Relaxed structures from a DFT study of Sc on Ru's site at the basal ⟨a⟩ edge dislocation in Ru (P63/mmc)

They can include metastable forms and reference structures, such as a clean host or a free molecule. Learned potentials proposed many of the starting structures, and made any amorphous part.

The defect in the dipole's cell (Ru743Sc), relaxed in PBEsol with the first 500 atoms held:
744
Lattice="41.8698 0 0 0.0729 25.5336 2.3305 0 0 9.3219" pbc="T T T"
Ru 9.901 5.577 0.554
Ru 4.471 1.298 0.74
Ru 15.733 1.311 0.733
Ru 7.262 1.406 0.698
Ru 10.095 1.443 0.69
Ru 12.938 1.419 0.696
Ru 4.173 5.471 0.749
Ru 16.022 5.474 0.738
Ru 7.103 5.578 0.681
Ru 13.245 5.621 0.669
Ru 26.88 0.746 0.822
Ru 29.653 0.678 0.839
Ru 32.44 0.684 0.839
Ru 35.215 0.752 0.82
Ru 24.102 0.865 0.804
Ru 37.989 0.869 0.803
Ru 21.319 1.009 0.784
Ru 40.768 1.008 0.784
Ru 1.676 1.15 0.764
Ru 18.534 1.159 0.763
Ru 29.698 4.915 0.788
Ru 32.416 4.92 0.789
Ru 26.981 4.971 0.786
Ru 35.134 4.976 0.785
Ru 24.264 5.072 0.781
Ru 37.849 5.077 0.781
Ru 21.541 5.201 0.775
Ru 40.57 5.202 0.775
Ru 1.43 5.335 0.768
Ru 18.815 5.339 0.767
Ru 8.628 3.496 1.405
Ru 11.547 3.532 1.365
Ru 0.19 3.17 1.537
Ru 20.036 3.173 1.536
Ru 2.963 3.311 1.514
Ru 17.249 3.324 1.504
Ru 5.788 3.47 1.456
Ru 14.428 3.473 1.461
Ru 36.436 7.144 1.549
Ru 38.963 11.541 1.546
Ru 28.304 2.821 1.577
Ru 31.051 2.791 1.58
Ru 33.801 2.825 1.576
Ru 25.554 2.906 1.566
Ru 36.548 2.911 1.566
Ru 22.799 3.031 1.552
Ru 39.3 3.033 1.553
Ru 39.115 7.257 1.551
Ru 20.35 7.39 1.56
Ru 41.782 7.389 1.557
Ru 2.553 7.53 1.575
Ru 17.712 7.539 1.58
Ru 5.15 7.698 1.622
Ru 15.136 7.723 1.636
Ru 41.578 11.687 1.561
Ru 2.316 11.837 1.58
Ru 17.971 11.848 1.583
Ru 4.92 11.984 1.602
Ru 15.368 11.998 1.605
Ru 7.533 12.089 1.621
Ru 10.146 12.115 1.636
Ru 12.755 12.094 1.623
Ru 41.43 16 1.55
Ru 2.19 16.139 1.56
Ru 4.835 16.262 1.568
Ru 7.493 16.35 1.574
Ru 15.468 16.273 1.569
Ru 10.153 16.38 1.577
Ru 12.812 16.356 1.575
Ru 7.663 7.888 1.708
Ru 12.62 7.874 1.74
Ru 10.159 7.818 1.769
Ru 11.422 5.6 2.842
Ru 8.68 5.588 2.918
Ru 8.665 1.425 3.028
Ru 11.523 1.447 3.008
Ru 14.332 1.374 3.049
Ru 5.598 5.536 3.048
Ru 25.491 0.802 3.143
Ru 36.601 0.806 3.144
Ru 22.711 0.936 3.125
Ru 39.378 0.937 3.123
Ru 0.287 1.079 3.105
Ru 19.927 1.083 3.104
Ru 3.072 1.224 3.084
Ru 17.135 1.235 3.081
Ru 5.876 1.366 3.051
Ru 31.057 4.91 3.119
Ru 33.775 4.941 3.117
Ru 25.622 5.018 3.114
Ru 36.492 5.023 3.114
Ru 22.904 5.135 3.109
Ru 39.209 5.138 3.109
Ru 0.062 5.268 3.103
Ru 20.179 5.269 3.102
Ru 2.804 5.402 3.094
Ru 17.424 5.408 3.087
Ru 14.637 5.551 3.055
Ru 39.031 9.393 3.096
Ru 41.662 9.532 3.106
Ru 2.405 9.682 3.123
Ru 17.877 9.694 3.126
Ru 41.514 13.845 3.095
Ru 2.259 13.991 3.11
Ru 4.883 14.128 3.126
Ru 15.413 14.139 3.127
Ru 7.516 14.218 3.138
Ru 12.781 14.225 3.141
Ru 10.149 14.255 3.145
Ru 41.309 18.143 3.099
Ru 2.106 18.274 3.105
Ru 18.208 18.285 3.106
Ru 4.784 18.389 3.108
Ru 15.529 18.399 3.109
Ru 7.47 18.469 3.11
Ru 10.157 18.503 3.111
Ru 12.845 18.476 3.11
Ru 38.25 22.219 3.148
Ru 41.029 22.362 3.119
Ru 1.918 22.499 3.104
Ru 18.419 22.509 3.104
Ru 4.67 22.621 3.091
Ru 15.664 22.633 3.09
Ru 7.418 22.709 3.08
Ru 10.166 22.745 3.076
Ru 12.916 22.717 3.08
Ru 28.269 0.706 3.165
Ru 31.045 0.668 3.172
Ru 33.83 0.711 3.159
Ru 4.992 9.849 3.151
Ru 15.295 9.866 3.158
Ru 7.577 9.971 3.202
Ru 10.145 9.992 3.228
Ru 12.716 9.982 3.209
Ru 10.095 3.496 3.707
Ru 12.965 3.523 3.729
Ru 4.374 3.387 3.818
Ru 15.847 3.402 3.819
Ru 7.219 3.535 3.766
Ru 6.004 24.78 3.836
Ru 14.339 24.794 3.835
Ru 8.776 24.852 3.818
Ru 11.563 24.857 3.816
Ru 29.679 2.797 3.911
Ru 32.426 2.8 3.909
Ru 26.929 2.857 3.902
Ru 35.174 2.863 3.902
Ru 24.178 2.965 3.89
Ru 37.924 2.969 3.89
Ru 21.42 3.101 3.875
Ru 40.679 3.101 3.876
Ru 1.574 3.241 3.858
Ru 18.645 3.248 3.851
Ru 35.094 7.098 3.878
Ru 37.776 7.198 3.88
Ru 21.679 7.32 3.885
Ru 40.451 7.322 3.884
Ru 1.236 7.458 3.894
Ru 19.028 7.463 3.896
Ru 3.858 7.61 3.922
Ru 16.419 7.627 3.931
Ru 40.271 11.614 3.884
Ru 1.012 11.762 3.901
Ru 3.618 11.914 3.922
Ru 16.671 11.926 3.925
Ru 6.225 12.043 3.942
Ru 14.065 12.057 3.946
Ru 40.121 15.926 3.873
Ru 0.873 16.07 3.886
Ru 3.511 16.205 3.895
Ru 16.792 16.215 3.895
Ru 6.163 16.311 3.901
Ru 14.141 16.321 3.902
Ru 8.823 16.374 3.906
Ru 11.482 16.376 3.906
Ru 39.795 20.197 3.889
Ru 0.649 20.329 3.881
Ru 3.369 20.455 3.876
Ru 16.955 20.466 3.876
Ru 6.086 20.557 3.871
Ru 8.803 20.618 3.868
Ru 11.521 20.618 3.868
Ru 14.239 20.567 3.871
Ru 36.747 24.236 3.919
Ru 39.541 24.381 3.892
Ru 0.451 24.524 3.873
Ru 19.899 24.53 3.872
Ru 3.228 24.663 3.855
Ru 17.116 24.674 3.852
Ru 6.408 7.809 3.983
Ru 13.884 7.835 4.021
Ru 8.841 12.116 3.961
Ru 11.449 12.112 3.962
Ru 8.9 7.882 4.086
Ru 11.399 7.853 4.086
Ru 10.269 5.571 5.209
Ru 13.051 5.58 5.301
Ru 21.319 1.009 5.445
Ru 40.768 1.008 5.445
Ru 1.677 1.151 5.426
Ru 18.533 1.158 5.423
Ru 4.471 1.296 5.399
Ru 15.732 1.314 5.398
Ru 7.263 1.408 5.362
Ru 10.099 1.441 5.35
Ru 12.938 1.415 5.354
Ru 29.699 4.918 5.45
Ru 32.417 4.917 5.449
Ru 26.981 4.971 5.446
Ru 35.133 4.976 5.447
Ru 24.264 5.072 5.442
Ru 37.85 5.078 5.442
Ru 21.542 5.2 5.436
Ru 40.57 5.203 5.437
Ru 1.424 5.335 5.429
Ru 18.805 5.34 5.428
Ru 4.2 5.466 5.408
Ru 16.055 5.485 5.403
Ru 6.974 5.611 5.356
Ru 37.711 9.328 5.423
Ru 40.349 9.462 5.431
Ru 1.101 9.605 5.444
Ru 19.177 9.613 5.447
Ru 40.21 13.77 5.416
Ru 0.951 13.918 5.433
Ru 3.57 14.062 5.449
Ru 39.986 18.074 5.423
Ru 0.77 18.21 5.434
Ru 3.444 18.335 5.437
Ru 16.87 18.346 5.438
Ru 6.126 18.435 5.439
Ru 14.188 18.442 5.44
Ru 8.813 18.493 5.441
Ru 11.502 18.498 5.441
Ru 0.54 22.431 5.442
Ru 19.799 22.439 5.442
Ru 3.295 22.563 5.428
Ru 17.041 22.574 5.428
Ru 6.044 22.671 5.416
Ru 8.793 22.734 5.408
Ru 11.54 22.739 5.406
Ru 14.29 22.681 5.415
Ru 26.879 0.745 5.482
Ru 29.655 0.68 5.501
Ru 32.442 0.682 5.499
Ru 35.215 0.753 5.481
Ru 24.102 0.865 5.465
Ru 37.99 0.869 5.463
Ru 3.703 9.761 5.466
Ru 16.585 9.782 5.469
Ru 6.28 9.925 5.505
Ru 14.003 9.938 5.516
Ru 16.725 14.076 5.45
Ru 6.198 14.183 5.463
Ru 8.833 14.246 5.474
Ru 14.098 14.19 5.466
Ru 11.465 14.251 5.474
Ru 39.644 22.291 5.46
Ru 8.864 9.995 5.552
Ru 11.425 9.997 5.553
Ru 8.654 3.524 6.037
Ru 5.778 3.46 6.131
Ru 11.563 3.492 6.06
Ru 14.411 3.491 6.104
Ru 10.173 24.868 6.145
Ru 28.303 2.821 6.237
Ru 31.052 2.791 6.241
Ru 33.8 2.825 6.238
Ru 25.555 2.905 6.227
Ru 36.549 2.911 6.227
Ru 22.8 3.03 6.213
Ru 39.301 3.033 6.214
Ru 0.189 3.17 6.199
Ru 20.034 3.174 6.195
Ru 2.968 3.313 6.171
Ru 17.253 3.323 6.17
Ru 36.436 7.144 6.209
Ru 39.115 7.258 6.212
Ru 20.35 7.39 6.219
Ru 41.782 7.389 6.219
Ru 2.556 7.528 6.234
Ru 17.717 7.541 6.242
Ru 38.963 11.541 6.207
Ru 41.578 11.687 6.222
Ru 2.316 11.837 6.241
Ru 17.971 11.849 6.244
Ru 41.43 15.999 6.211
Ru 2.19 16.139 6.221
Ru 4.835 16.262 6.229
Ru 7.493 16.349 6.235
Ru 15.468 16.273 6.23
Ru 10.152 16.38 6.238
Ru 12.812 16.356 6.235
Ru 38.414 20.13 6.224
Ru 41.158 20.264 6.215
Ru 2.01 20.394 6.209
Ru 18.316 20.404 6.209
Ru 4.727 20.509 6.204
Ru 15.597 20.52 6.204
Ru 7.445 20.594 6.2
Ru 10.162 20.626 6.198
Ru 12.879 20.6 6.2
Ru 38.146 24.308 6.234
Ru 21.291 24.456 6.213
Ru 40.931 24.453 6.213
Ru 1.84 24.595 6.194
Ru 18.507 24.604 6.193
Ru 4.617 24.726 6.174
Ru 15.727 24.736 6.174
Ru 7.388 24.823 6.159
Ru 12.949 24.831 6.153
Ru 5.148 7.696 6.282
Ru 15.139 7.734 6.302
Ru 4.92 11.984 6.263
Ru 15.369 11.998 6.266
Ru 7.533 12.088 6.28
Ru 10.145 12.115 6.297
Ru 12.755 12.094 6.286
Ru 35.341 24.166 6.268
Ru 10.139 7.82 6.431
Ru 7.669 7.877 6.381
Ru 12.633 7.89 6.387
Ru 8.727 5.606 7.514
Ru 11.46 5.591 7.553
Ru 3.073 1.223 7.745
Ru 17.135 1.237 7.741
Ru 5.872 1.363 7.715
Ru 8.673 1.441 7.674
Ru 11.529 1.432 7.689
Ru 14.325 1.382 7.705
Ru 5.578 5.539 7.727
Ru 14.614 5.551 7.693
Ru 7.418 22.709 7.742
Ru 10.167 22.744 7.737
Ru 12.915 22.716 7.74
Ru 28.265 0.705 7.822
Ru 31.051 0.667 7.833
Ru 33.826 0.711 7.824
Ru 25.493 0.8 7.807
Ru 36.601 0.808 7.803
Ru 22.712 0.935 7.785
Ru 39.378 0.937 7.785
Ru 0.286 1.079 7.766
Ru 19.926 1.083 7.765
Ru 31.057 4.91 7.78
Ru 33.775 4.941 7.779
Ru 25.622 5.018 7.775
Ru 36.492 5.023 7.775
Ru 22.904 5.135 7.77
Ru 39.209 5.138 7.77
Ru 0.06 5.268 7.764
Ru 20.178 5.269 7.763
Ru 2.807 5.401 7.752
Ru 17.427 5.41 7.752
Ru 39.031 9.393 7.757
Ru 41.662 9.532 7.768
Ru 2.405 9.682 7.783
Ru 17.878 9.694 7.788
Ru 4.992 9.846 7.812
Ru 15.296 9.871 7.82
Ru 41.515 13.844 7.756
Ru 2.259 13.991 7.771
Ru 4.883 14.127 7.786
Ru 15.413 14.14 7.789
Ru 7.516 14.219 7.8
Ru 12.781 14.225 7.801
Ru 10.149 14.255 7.806
Ru 41.309 18.143 7.761
Ru 2.105 18.275 7.767
Ru 18.207 18.285 7.767
Ru 4.785 18.389 7.769
Ru 15.53 18.399 7.77
Ru 7.469 18.47 7.771
Ru 10.158 18.503 7.772
Ru 12.845 18.476 7.771
Ru 38.255 22.221 7.804
Ru 41.028 22.362 7.781
Ru 1.919 22.499 7.765
Ru 18.419 22.508 7.765
Ru 4.671 22.622 7.751
Ru 15.664 22.633 7.752
Ru 7.572 9.978 7.861
Ru 10.147 9.992 7.889
Ru 12.711 9.979 7.872
Ru 7.233 3.523 8.403
Ru 10.09 3.501 8.373
Ru 12.978 3.547 8.415
Ru 21.419 3.101 8.536
Ru 40.678 3.101 8.538
Ru 1.576 3.241 8.517
Ru 18.647 3.249 8.515
Ru 4.365 3.387 8.488
Ru 15.836 3.402 8.469
Ru 35.094 7.1 8.539
Ru 37.776 7.197 8.541
Ru 21.679 7.32 8.545
Ru 40.451 7.322 8.545
Ru 40.271 11.614 8.545
Ru 40.12 15.926 8.534
Ru 0.873 16.071 8.547
Ru 39.789 20.197 8.549
Ru 0.649 20.33 8.542
Ru 3.37 20.455 8.537
Ru 16.956 20.466 8.537
Ru 6.086 20.557 8.532
Ru 8.803 20.615 8.529
Ru 11.521 20.622 8.529
Ru 14.238 20.566 8.532
Ru 0.45 24.524 8.534
Ru 19.899 24.531 8.533
Ru 3.229 24.663 8.515
Ru 17.116 24.675 8.513
Ru 6.003 24.781 8.498
Ru 8.778 24.85 8.479
Ru 14.338 24.793 8.495
Ru 11.565 24.858 8.479
Ru 29.678 2.797 8.571
Ru 32.425 2.8 8.572
Ru 26.929 2.857 8.563
Ru 35.175 2.863 8.563
Ru 24.178 2.964 8.551
Ru 37.923 2.969 8.551
Ru 1.237 7.458 8.554
Ru 19.03 7.463 8.559
Ru 3.858 7.607 8.583
Ru 16.42 7.631 8.595
Ru 1.012 11.762 8.562
Ru 3.618 11.912 8.583
Ru 16.671 11.928 8.587
Ru 6.224 12.047 8.604
Ru 8.841 12.112 8.62
Ru 11.449 12.118 8.625
Ru 14.064 12.053 8.607
Ru 3.511 16.204 8.556
Ru 16.792 16.216 8.557
Ru 6.163 16.312 8.562
Ru 14.141 16.32 8.564
Ru 8.823 16.373 8.567
Ru 11.483 16.377 8.567
Ru 36.747 24.234 8.578
Ru 39.541 24.382 8.554
Ru 6.411 7.811 8.66
Ru 13.888 7.837 8.66
Ru 8.905 7.877 8.739
Ru 11.405 7.865 8.753
Ru 37.71 9.328 10.084
Ru 40.349 9.461 10.092
Ru 1.102 9.605 10.105
Ru 19.177 9.613 10.107
Ru 3.701 9.763 10.126
Ru 16.581 9.779 10.133
Ru 40.21 13.77 10.077
Ru 0.951 13.918 10.094
Ru 3.57 14.063 10.11
Ru 16.725 14.075 10.112
Ru 6.198 14.181 10.124
Ru 8.833 14.248 10.134
Ru 11.465 14.249 10.136
Ru 14.098 14.192 10.126
Ru 39.985 18.074 10.086
Ru 0.77 18.21 10.094
Ru 3.444 18.335 10.098
Ru 16.87 18.346 10.099
Ru 6.126 18.434 10.101
Ru 14.188 18.444 10.101
Ru 8.813 18.495 10.102
Ru 11.502 18.497 10.102
Ru 39.642 22.291 10.123
Ru 0.54 22.431 10.102
Ru 19.8 22.439 10.104
Ru 3.295 22.563 10.089
Ru 17.041 22.575 10.089
Ru 6.044 22.671 10.077
Ru 8.793 22.735 10.068
Ru 11.541 22.739 10.069
Ru 14.289 22.68 10.076
Ru 6.283 9.923 10.167
Ru 14.004 9.938 10.177
Ru 8.863 10.001 10.21
Ru 11.424 9.991 10.218
Ru 4.617 24.724 10.837
Ru 15.725 24.739 10.833
Ru 7.392 24.823 10.816
Ru 12.953 24.833 10.817
Ru 10.167 24.869 10.807
Ru 38.411 20.131 10.888
Ru 41.159 20.264 10.876
Ru 2.01 20.394 10.87
Ru 18.316 20.404 10.87
Ru 4.728 20.509 10.865
Ru 15.597 20.52 10.865
Ru 7.445 20.593 10.861
Ru 10.162 20.626 10.859
Ru 12.88 20.6 10.861
Ru 35.346 24.169 10.926
Ru 38.145 24.309 10.896
Ru 21.292 24.456 10.874
Ru 40.932 24.453 10.874
Ru 1.84 24.595 10.855
Ru 18.506 24.604 10.854
Ru 31.076 15.541 1.421
Ru 31.063 7.028 1.546
Ru 25.69 7.133 1.549
Ru 28.375 7.066 1.546
Ru 33.751 7.065 1.547
Ru 28.437 11.318 1.513
Ru 31.076 11.268 1.515
Ru 33.707 11.314 1.516
Ru 25.799 11.38 1.532
Ru 36.338 11.407 1.53
Ru 23.181 11.528 1.544
Sc 28.52 15.585 1.456
Ru 33.64 15.558 1.45
Ru 25.9 15.653 1.492
Ru 36.218 15.69 1.502
Ru 23.339 15.835 1.522
Ru 38.816 15.852 1.534
Ru 20.737 16.001 1.547
Ru 23.012 7.251 1.55
Ru 20.573 11.689 1.561
Ru 18.108 16.15 1.561
Ru 31.042 17.664 2.887
Ru 33.534 17.663 2.929
Ru 28.536 17.789 2.918
Ru 31.058 13.428 3.011
Ru 33.683 13.447 3.034
Ru 25.855 13.535 3.043
Ru 26.044 17.75 2.986
Ru 36.063 17.84 3.036
Ru 28.34 4.934 3.117
Ru 28.408 9.178 3.081
Ru 31.067 9.157 3.078
Ru 33.729 9.186 3.082
Ru 25.752 9.264 3.087
Ru 36.386 9.272 3.088
Ru 23.107 9.384 3.094
Ru 20.482 9.533 3.107
Ru 28.457 13.391 3.053
Ru 36.297 13.551 3.052
Ru 23.244 13.681 3.069
Ru 38.904 13.697 3.076
Ru 20.643 13.845 3.091
Ru 18.033 14.001 3.111
Ru 23.492 17.994 3.073
Ru 38.662 18.003 3.083
Ru 20.866 18.148 3.096
Ru 21.189 22.363 3.124
Ru 26.842 22.024 3.233
Ru 35.445 22.075 3.189
Ru 23.973 22.211 3.151
Ru 32.579 22.012 3.277
Ru 29.705 22.08 3.277
Ru 29.761 11.271 3.845
Ru 32.386 11.293 3.84
Ru 32.351 15.54 3.759
Ru 27.191 15.597 3.82
Ru 29.791 15.556 3.787
Ru 34.935 15.612 3.812
Ru 24.62 15.741 3.846
Ru 37.514 15.773 3.849
Ru 29.72 7.033 3.875
Ru 32.407 7.042 3.876
Ru 27.032 7.088 3.876
Ru 24.351 7.19 3.879
Ru 27.114 11.329 3.855
Ru 35.022 11.353 3.852
Ru 24.492 11.459 3.864
Ru 37.651 11.472 3.868
Ru 21.877 11.609 3.882
Ru 19.271 11.768 3.903
Ru 22.036 15.921 3.87
Ru 19.424 16.077 3.885
Ru 25.168 20.04 3.916
Ru 37.022 20.066 3.909
Ru 22.423 20.199 3.889
Ru 19.678 20.339 3.882
Ru 25.494 24.216 3.923
Ru 22.688 24.379 3.896
Ru 34.238 19.926 3.964
Ru 28.282 24.124 3.969
Ru 31.141 24.106 3.972
Ru 33.958 24.128 3.956
Ru 28.353 19.976 4.113
Ru 31.039 19.966 4.111
Ru 29.803 17.702 5.232
Ru 32.308 17.663 5.2
Ru 27.324 17.715 5.26
Ru 34.803 17.729 5.335
Ru 27.079 9.208 5.416
Ru 29.739 9.155 5.411
Ru 32.399 9.161 5.41
Ru 35.058 9.224 5.415
Ru 24.426 9.318 5.421
Ru 21.793 9.457 5.43
Ru 29.77 13.423 5.352
Ru 32.376 13.422 5.351
Ru 27.15 13.472 5.371
Ru 34.994 13.492 5.374
Ru 24.545 13.604 5.39
Ru 37.602 13.62 5.395
Ru 21.943 13.763 5.411
Ru 19.338 13.924 5.433
Ru 24.789 17.904 5.38
Ru 37.358 17.924 5.394
Ru 22.188 18.074 5.417
Ru 19.539 18.219 5.432
Ru 25.378 22.128 5.502
Ru 36.848 22.146 5.499
Ru 22.577 22.289 5.469
Ru 28.258 22.04 5.611
Ru 31.148 22.048 5.61
Ru 34.009 22.004 5.552
Ru 31.069 15.547 6.083
Ru 28.495 15.555 6.095
Ru 33.64 15.565 6.112
Ru 31.064 7.031 6.206
Ru 25.69 7.136 6.208
Ru 28.375 7.057 6.208
Ru 33.751 7.065 6.207
Ru 23.012 7.251 6.211
Ru 28.438 11.311 6.174
Ru 31.073 11.277 6.169
Ru 33.705 11.318 6.177
Ru 25.804 11.39 6.186
Ru 36.338 11.407 6.191
Ru 23.183 11.531 6.204
Ru 20.573 11.688 6.223
Ru 25.918 15.666 6.155
Ru 36.225 15.688 6.164
Ru 23.333 15.837 6.187
Ru 38.814 15.851 6.193
Ru 20.733 16.002 6.208
Ru 18.11 16.149 6.222
Ru 23.801 20.129 6.234
Ru 21.04 20.269 6.215
Ru 24.086 24.301 6.238
Ru 26.581 19.987 6.279
Ru 35.626 19.998 6.269
Ru 29.707 24.095 6.315
Ru 32.559 24.116 6.291
Ru 26.88 24.171 6.273
Ru 32.573 19.951 6.405
Ru 29.823 19.966 6.452
Ru 31.053 17.724 7.519
Ru 28.567 17.656 7.569
Ru 33.552 17.65 7.611
Ru 31.07 9.149 7.737
Ru 28.408 9.183 7.741
Ru 33.728 9.185 7.743
Ru 25.749 9.255 7.745
Ru 36.386 9.272 7.749
Ru 28.464 13.448 7.699
Ru 31.07 13.417 7.679
Ru 33.684 13.447 7.692
Ru 25.848 13.528 7.71
Ru 36.299 13.551 7.714
Ru 23.246 13.683 7.73
Ru 38.905 13.696 7.737
Ru 26.057 17.8 7.677
Ru 36.067 17.836 7.694
Ru 23.497 17.994 7.729
Ru 38.666 18.001 7.743
Ru 28.34 4.937 7.778
Ru 23.107 9.384 7.755
Ru 20.482 9.533 7.768
Ru 20.642 13.845 7.752
Ru 18.033 14.001 7.772
Ru 20.866 18.148 7.756
Ru 23.98 22.212 7.82
Ru 21.184 22.365 7.783
Ru 32.6 22.047 7.914
Ru 26.797 22.071 7.862
Ru 35.438 22.066 7.86
Ru 29.699 22.007 7.963
Ru 32.348 15.534 8.425
Ru 27.204 15.604 8.426
Ru 29.796 15.563 8.389
Ru 29.718 7.033 8.537
Ru 32.408 7.038 8.537
Ru 27.033 7.088 8.537
Ru 24.35 7.188 8.54
Ru 27.123 11.329 8.498
Ru 29.755 11.27 8.49
Ru 32.387 11.293 8.502
Ru 35.022 11.354 8.514
Ru 24.493 11.456 8.526
Ru 37.651 11.471 8.529
Ru 21.878 11.609 8.544
Ru 34.933 15.613 8.47
Ru 24.634 15.749 8.501
Ru 37.516 15.77 8.513
Ru 22.037 15.921 8.529
Ru 19.426 16.077 8.546
Ru 19.68 20.338 8.543
Ru 19.271 11.768 8.563
Ru 28.019 19.939 8.642
Ru 34.128 19.963 8.634
Ru 25.219 20.065 8.588
Ru 37.048 20.061 8.569
Ru 22.407 20.198 8.551
Ru 28.288 24.119 8.625
Ru 31.131 24.097 8.63
Ru 33.963 24.133 8.621
Ru 25.488 24.229 8.591
Ru 22.687 24.377 8.556
Ru 31.347 19.945 8.768
Ru 29.821 17.894 9.779
Ru 32.289 17.645 9.903
Ru 27.148 13.422 10.023
Ru 29.776 13.361 9.998
Ru 32.377 13.418 10.018
Ru 34.996 13.489 10.034
Ru 24.544 13.595 10.048
Ru 27.339 17.741 9.957
Ru 34.795 17.733 9.974
Ru 24.79 17.894 10.023
Ru 27.079 9.213 10.074
Ru 29.738 9.157 10.07
Ru 32.4 9.158 10.07
Ru 35.058 9.222 10.076
Ru 24.425 9.314 10.08
Ru 21.791 9.456 10.091
Ru 37.601 13.623 10.057
Ru 21.942 13.766 10.073
Ru 19.339 13.925 10.094
Ru 37.357 17.925 10.058
Ru 22.186 18.074 10.078
Ru 19.541 18.218 10.094
Ru 22.574 22.288 10.126
Ru 28.252 21.993 10.238
Ru 33.997 22.017 10.232
Ru 25.39 22.135 10.181
Ru 36.855 22.145 10.153
Ru 31.152 22.043 10.264
Ru 35.633 19.998 10.914
Ru 23.799 20.125 10.888
Ru 21.042 20.269 10.877
Ru 26.898 24.15 10.943
Ru 24.085 24.298 10.902
Ru 26.604 19.984 10.961
Ru 29.696 24.108 10.951
Ru 32.555 24.101 10.965
Ru 32.586 19.939 11.09
Ru 29.797 19.973 11.143
